Relaxed point defects in CdZnS2 (P-4m2)

Each is one defect in a periodic cell, named by the atoms that it adds and removes. Nearby atoms may have rearranged, and its site needn't be the most stable one. Unless it was free, the lattice is the bulk crystal's, which may come from another functional.

Sn in place of one S atom (Cd12S23SnZn12, charge -2), loosely relaxed in r2SCAN:
48
Lattice="-3.9553 -7.9106 -5.7039 3.9553 -7.9106 5.7039 -7.9106 3.9553 5.7039" pbc="T T T"
Zn -1.999 -9.838 -2.851
Zn -6.066 -5.907 -2.835
S -2.005 -11.835 -1.662
S -6.006 -7.965 -1.502
S -1.867 -7.938 -1.497
S -6.066 -3.874 -1.489
S -1.885 -3.905 -1.498
Cd -3.935 -7.9 -0.068
Cd -3.973 -3.944 -0.109
Cd -3.874 -11.9 0.012
Cd -8.06 -3.873 0.05
Cd -7.927 -7.916 0.08
S -3.954 -9.881 1.538
S -3.912 -5.902 1.506
Sn 0.02 -13.837 1.625
S -0.048 -9.848 1.584
S -7.92 -5.889 1.578
S 0.002 -5.944 1.597
S -3.871 -2 1.554
S 0.014 -2.023 1.599
S -7.746 -1.942 1.638
Zn -5.921 -9.906 2.836
Zn 1.892 -9.939 2.832
Zn -5.885 -5.894 2.772
Zn -1.995 -9.876 2.858
Zn -1.98 -5.94 2.852
Zn 1.964 -5.945 2.889
Zn -9.741 -1.958 2.894
Zn -5.79 -1.964 2.86
Zn -1.927 -1.981 2.87
S -5.936 -11.926 4.023
S 1.92 -7.962 4.045
S -5.887 -7.861 3.993
S -2.002 -7.897 4.144
S -5.875 -3.956 4.116
S -1.951 -3.973 4.149
S -5.909 -0.004 4.156
Cd -7.892 -7.93 5.617
Cd -4.029 -7.961 5.688
Cd 0.036 -7.915 5.692
Cd -7.826 -3.965 5.743
Cd -3.918 -3.975 5.718
Cd -7.86 -0.001 5.763
S -4.049 -5.97 7.251
S -0.137 -5.965 7.269
S -3.973 -2.011 7.306
Zn -2.078 -5.984 8.511
Cd -3.992 -3.944 11.343

Sn in place of one S atom (Cd12S23SnZn12), loosely relaxed in r2SCAN:
48
Lattice="-3.9553 -7.9106 -5.7039 3.9553 -7.9106 5.7039 -7.9106 3.9553 5.7039" pbc="T T T"
Sn -3.963 -5.869 -3.781
Zn -2.014 -9.753 -2.87
Zn -6.261 -5.899 -2.739
S -2.113 -11.844 -1.775
S -6.031 -7.921 -1.489
S -6.076 -3.903 -1.456
S -1.873 -7.922 -1.439
S -1.891 -3.894 -1.418
Cd -3.968 -7.879 -0.033
Cd -3.997 -3.939 -0.019
Cd 0.075 -8.159 0.13
Cd -7.961 -7.92 0.105
Cd -8.041 -3.888 0.113
Cd 0.052 -3.746 0.164
S -0.045 -5.96 1.446
S -0.022 -10.337 1.501
S -3.916 -9.912 1.485
S -3.956 -5.915 1.548
S -0.001 -1.57 1.515
S -7.933 -5.905 1.615
S -3.926 -1.97 1.589
S -7.754 -1.918 1.648
Zn 1.881 -5.965 2.739
Zn -1.983 -9.97 2.82
Zn 1.926 -10.012 2.809
Zn -5.856 -9.914 2.767
Zn -5.916 -5.891 2.822
Zn -1.967 -5.938 2.795
Zn -1.949 -1.899 2.834
Zn -5.83 -1.966 2.943
Zn -9.597 -1.941 3.037
S -5.898 -11.883 4.049
S 1.826 -7.963 3.969
S -5.844 -7.916 4.013
S -1.97 -7.945 4.035
S -1.956 -3.934 4.044
S -5.919 -3.979 4.172
S -5.951 0.024 4.205
Cd -7.961 -8.308 5.274
Cd -7.998 -11.474 5.352
Cd -3.927 -7.937 5.668
Cd -0.038 -7.944 5.684
Cd -3.891 -3.964 5.674
Cd -0.005 -3.997 5.659
S -4.023 -5.957 7.24
S -0.172 -5.957 7.239
S -3.957 -2.027 7.307
Zn -2.091 -5.983 8.55

Sn in place of one S atom (Cd12S23SnZn12, charge +2), relaxed in r2SCAN:
48
Lattice="-3.9553 -7.9106 -5.7039 3.9553 -7.9106 5.7039 -7.9106 3.9553 5.7039" pbc="T T T"
Sn -3.991 -5.925 -2.809
Zn -6.934 -5.924 -2.573
S -5.933 -7.822 -1.707
S -5.949 -4.028 -1.688
S -1.938 -11.886 -1.646
S -1.893 -7.919 -1.56
S -1.88 -3.954 -1.565
Cd -0.041 -15.31 0.039
Cd -0.037 -12.366 0.035
Cd -3.939 -7.904 0.033
Cd -7.997 -3.969 0.011
Cd -3.932 -3.995 0.029
S 0.002 -10.168 1.51
S -3.975 -9.925 1.493
S -7.871 -5.938 1.543
S -0.002 -5.929 1.475
S -3.881 -1.957 1.483
S -7.683 -1.941 1.475
S 0.081 -1.701 1.508
S -3.985 -5.949 1.576
Zn -1.987 -9.886 2.708
Zn -1.902 -1.979 2.708
Zn -5.915 -9.89 2.821
Zn -9.834 -5.96 2.805
Zn -1.952 -5.932 2.78
Zn -5.757 -1.971 2.843
Zn -5.949 -5.957 2.89
Zn -8.991 -1.988 3.283
S -1.987 -7.946 4.003
S -1.974 -3.918 4.003
S -5.976 -11.854 4.123
S -5.993 -7.948 4.125
S 2.007 -7.906 4.082
S -5.936 -3.947 4.099
S -5.901 0.029 4.105
Cd 0.01 -3.912 5.547
Cd -0.01 -7.952 5.557
Cd -3.96 -7.854 5.582
Cd -3.914 -3.94 5.624
Cd -3.978 -0.043 5.742
Cd -7.795 -4.117 5.81
Cd -7.79 0.163 5.802
S -0.341 -5.925 7.08
S -4.064 -5.928 7.187
S -3.932 -2.014 7.247
Zn -5.963 -5.909 8.501
Zn -2.212 -5.9 8.539
Zn -5.955 -1.995 8.487

Sn in place of one S atom (Cd12S23SnZn12, charge +4), loosely relaxed in r2SCAN:
48
Lattice="-3.9553 -7.9106 -5.7039 3.9553 -7.9106 5.7039 -7.9106 3.9553 5.7039" pbc="T T T"
Sn -3.94 -7.189 -3.291
Zn -6.64 -5.786 -2.519
S -2.04 -11.85 -1.637
S -5.849 -7.833 -1.648
S -2.041 -7.832 -1.618
S -5.914 -3.91 -1.565
S -1.959 -3.865 -1.539
Cd -3.985 -11.803 -0.037
Cd -3.957 -3.961 0.026
Cd -7.878 -3.894 0.057
Cd -3.963 -7.867 0.215
S -7.76 -1.89 1.538
S -0.074 -9.972 1.563
S -3.978 -9.911 1.573
S -7.837 -5.886 1.576
S -3.93 -5.858 1.622
S -0.02 -5.821 1.577
S -3.952 -1.96 1.552
S 0.013 -1.768 1.595
Zn -5.949 -9.862 2.818
Zn -2.052 -9.856 2.843
Zn -9.762 -5.979 2.806
Zn -2.084 -2.056 2.836
Zn -5.877 -5.9 2.886
Zn -1.97 -5.898 2.884
Zn -5.84 -1.953 2.886
Zn -9.204 -1.822 3.213
S 1.839 -7.895 3.999
S -5.788 -11.856 4.057
S -5.866 -7.912 4.095
S -1.975 -7.896 4.067
S -6.002 -3.923 4.139
S -1.991 -3.924 4.125
S -5.856 0.077 4.102
Cd -7.901 -7.562 5.374
Cd -0.052 -7.967 5.654
Cd -3.904 -7.814 5.663
Cd -3.98 -3.94 5.659
Cd -7.821 -0.003 5.657
Cd -4.048 0.005 5.821
Cd -7.761 -3.922 5.9
S -0.084 -5.936 7.144
S -3.999 -5.89 7.26
S -3.942 -1.994 7.271
Zn -5.978 -5.931 8.436
Zn -2.014 -5.908 8.439
Zn -5.915 -1.94 8.489
Cd -3.971 -4.419 10.773

Sn in place of one S atom (Cd12S23SnZn12, charge -1, atomic moments summing to 0.6 μB), loosely relaxed in r2SCAN:
48
Lattice="-3.9553 -7.9106 -5.7039 3.9553 -7.9106 5.7039 -7.9106 3.9553 5.7039" pbc="T T T"
Sn -3.957 -5.909 -3.926
Zn -2.014 -9.799 -2.861
Zn -6.173 -5.922 -2.782
S -2.063 -11.845 -1.715
S -6.037 -7.954 -1.487
S -1.869 -7.935 -1.469
S -6.075 -3.894 -1.486
S -1.896 -3.892 -1.473
Cd -3.957 -7.884 -0.063
Cd -3.991 -3.942 -0.073
Cd -7.961 -7.92 0.097
Cd -8.045 -3.881 0.077
Cd 0.037 -3.846 0.111
S -0.046 -10.074 1.519
S -3.948 -9.892 1.501
S -3.945 -5.908 1.525
S -0.034 -5.943 1.521
S 0.004 -1.798 1.544
S -7.932 -5.895 1.596
S -3.904 -1.987 1.569
S -7.761 -1.929 1.638
Zn 1.894 -9.969 2.801
Zn -5.891 -9.909 2.799
Zn -1.999 -9.927 2.823
Zn 1.911 -5.954 2.806
Zn -5.91 -5.889 2.798
Zn -1.987 -5.937 2.825
Zn -1.938 -1.941 2.847
Zn -5.82 -1.964 2.897
Zn -9.673 -1.952 2.97
S -5.916 -11.904 4.034
S 1.853 -7.959 4
S -5.87 -7.889 4.006
S -1.992 -7.926 4.08
S -5.903 -3.963 4.139
S -1.96 -3.954 4.095
S -5.94 0.005 4.179
Cd -7.931 -8.128 5.442
Cd -3.974 -7.945 5.675
Cd -0.017 -7.929 5.69
Cd -3.911 -3.969 5.692
Cd 0.027 -3.994 5.686
Cd -7.831 -4.072 5.793
S -4.037 -5.961 7.245
S -0.162 -5.96 7.256
S -3.971 -2.023 7.309
Zn -2.09 -5.99 8.535
Cd -4.03 -3.746 11.166

Sn in place of one S atom (Cd12S23SnZn12, charge +1, atomic moments summing to 0.6 μB), relaxed in r2SCAN:
48
Lattice="-3.9553 -7.9106 -5.7039 3.9553 -7.9106 5.7039 -7.9106 3.9553 5.7039" pbc="T T T"
Sn -3.944 -5.823 -3.681
Zn -6.408 -5.902 -2.585
S -2.105 -11.852 -1.769
S -5.994 -7.917 -1.529
S -6.033 -3.903 -1.481
S -1.889 -7.952 -1.439
S -1.888 -3.867 -1.411
Cd -3.966 -7.875 0.002
Cd -3.979 -3.949 0.021
Cd 0.087 -8.152 0.134
Cd -8.033 -3.907 0.094
Cd 0.089 -3.758 0.163
S -0.047 -5.963 1.447
S -0.008 -10.325 1.518
S -3.924 -9.912 1.491
S 0.002 -1.595 1.519
S -7.923 -5.914 1.59
S -3.966 -5.921 1.571
S -3.96 -1.961 1.586
S -7.847 -1.925 1.636
Zn 1.888 -5.965 2.731
Zn -5.868 -9.909 2.768
Zn -1.986 -9.938 2.795
Zn -5.933 -5.905 2.839
Zn -1.965 -5.935 2.799
Zn -9.906 -5.833 2.814
Zn -1.962 -1.929 2.8
Zn -5.878 -1.975 2.921
Zn -9.496 -1.944 3.234
S -5.87 -7.929 4.033
S -1.976 -7.944 4.038
S 1.848 -7.949 3.983
S -1.964 -3.931 4.038
S -5.914 -11.866 4.069
S -5.939 -3.975 4.158
S -5.944 0.024 4.173
Cd -7.979 -8.282 5.308
Cd -8.004 -11.493 5.412
Cd -0.015 -3.966 5.637
Cd -0.039 -7.951 5.667
Cd -3.935 -7.917 5.658
Cd -3.905 -3.955 5.658
Cd -4.006 -0.023 5.786
S -3.993 -5.946 7.231
S -0.125 -5.943 7.229
S -3.953 -2.023 7.292
Zn -5.948 -6.02 8.501
Zn -2.076 -5.956 8.552

Sn in place of one S atom (Cd12S23SnZn12, charge +3, atomic moments summing to 0.5 μB), relaxed in r2SCAN:
48
Lattice="-3.9553 -7.9106 -5.7039 3.9553 -7.9106 5.7039 -7.9106 3.9553 5.7039" pbc="T T T"
Sn -4.005 -6.97 -3.545
Zn -6.656 -5.737 -2.561
S -5.77 -7.75 -1.752
S -2.021 -11.912 -1.644
S -5.948 -3.882 -1.543
S -1.943 -3.942 -1.522
S -1.849 -8.017 -1.425
Cd -3.974 -11.782 -0.06
Cd -3.947 -3.958 0.022
Cd -7.958 -7.897 0.095
Cd -3.884 -7.866 0.111
Cd -7.915 -3.886 0.093
S -0.01 -5.819 1.533
S -0.051 -10.024 1.601
S -3.98 -9.885 1.554
S -7.828 -5.907 1.584
S -3.931 -5.887 1.596
S -3.94 -1.954 1.558
S -7.843 -1.92 1.628
S 0.09 -1.721 1.606
Zn -5.924 -9.878 2.829
Zn -2.053 -9.838 2.839
Zn -1.956 -5.887 2.846
Zn -2 -2.005 2.783
Zn -9.752 -5.972 2.869
Zn -5.862 -5.909 2.884
Zn -5.859 -1.977 2.889
Zn -9.471 -2.013 3.208
S 1.766 -7.945 3.934
S -5.851 -11.856 4.105
S -5.868 -7.924 4.113
S -2.004 -7.877 4.077
S -5.928 -3.942 4.148
S -1.967 -3.897 4.082
S -5.836 0.055 4.113
Cd -7.914 -7.613 5.41
Cd -3.916 -7.875 5.713
Cd -0.066 -7.946 5.665
Cd -3.922 -3.95 5.664
Cd -7.812 0.081 5.673
Cd -7.746 -3.971 5.89
S -0.155 -5.9 7.147
S -3.995 -5.905 7.264
S -3.92 -1.99 7.266
Zn -5.936 -1.98 8.447
Zn -5.954 -6.024 8.472
Zn -2.054 -5.91 8.504
Cd -4.087 -4.081 10.867
